Relaxed structures: P21/m ZrSe3(001) on P21/m HfSe3(001)

1 cell of ZrSe3(001) on 1 of HfSe3(001), with [010] along [010]; the film is strained by −0.8% and −1.0% in the plane and +0.9% along its normal. The learned potential PET-MAD placed the film on the substrate, for up to three pairs of terminations. DFT then relaxed up to 6 Å on each side of the interface, with the rest of the substrate held and the rest of the film rigid, and the same atoms of each slab alone.

The strained slab of P21/m ZrSe3(001) alone (18 Se and 6 Zr atoms), relaxed in r2SCAN+rVV10:
24
Lattice="3.723 0 0 0 5.3766 0 0 0 38.4" pbc="T T F"
Se 0.932 0.315 6.525
Se 0.942 3.338 6.516
Zr 2.799 4.511 8.165
Se 2.798 1.824 9.145
Se 0.937 4.51 10.165
Zr 0.937 1.823 11.141
Se 2.805 0.651 12.779
Se 2.792 2.98 12.809
Se 0.939 4.572 16.048
Se 0.935 1.526 16.081
Zr 2.799 0.353 17.718
Se 2.799 3.045 18.692
Se 0.937 0.355 19.716
Zr 0.937 3.047 20.69
Se 2.805 1.876 22.328
Se 2.792 4.204 22.358
Se 0.939 0.42 25.597
Se 0.935 2.75 25.63
Zr 2.799 1.577 27.267
Se 2.799 4.266 28.25
Se 0.938 1.58 29.256
Zr 0.935 4.27 30.246
Se 2.789 0.062 31.892
Se 2.805 3.095 31.888
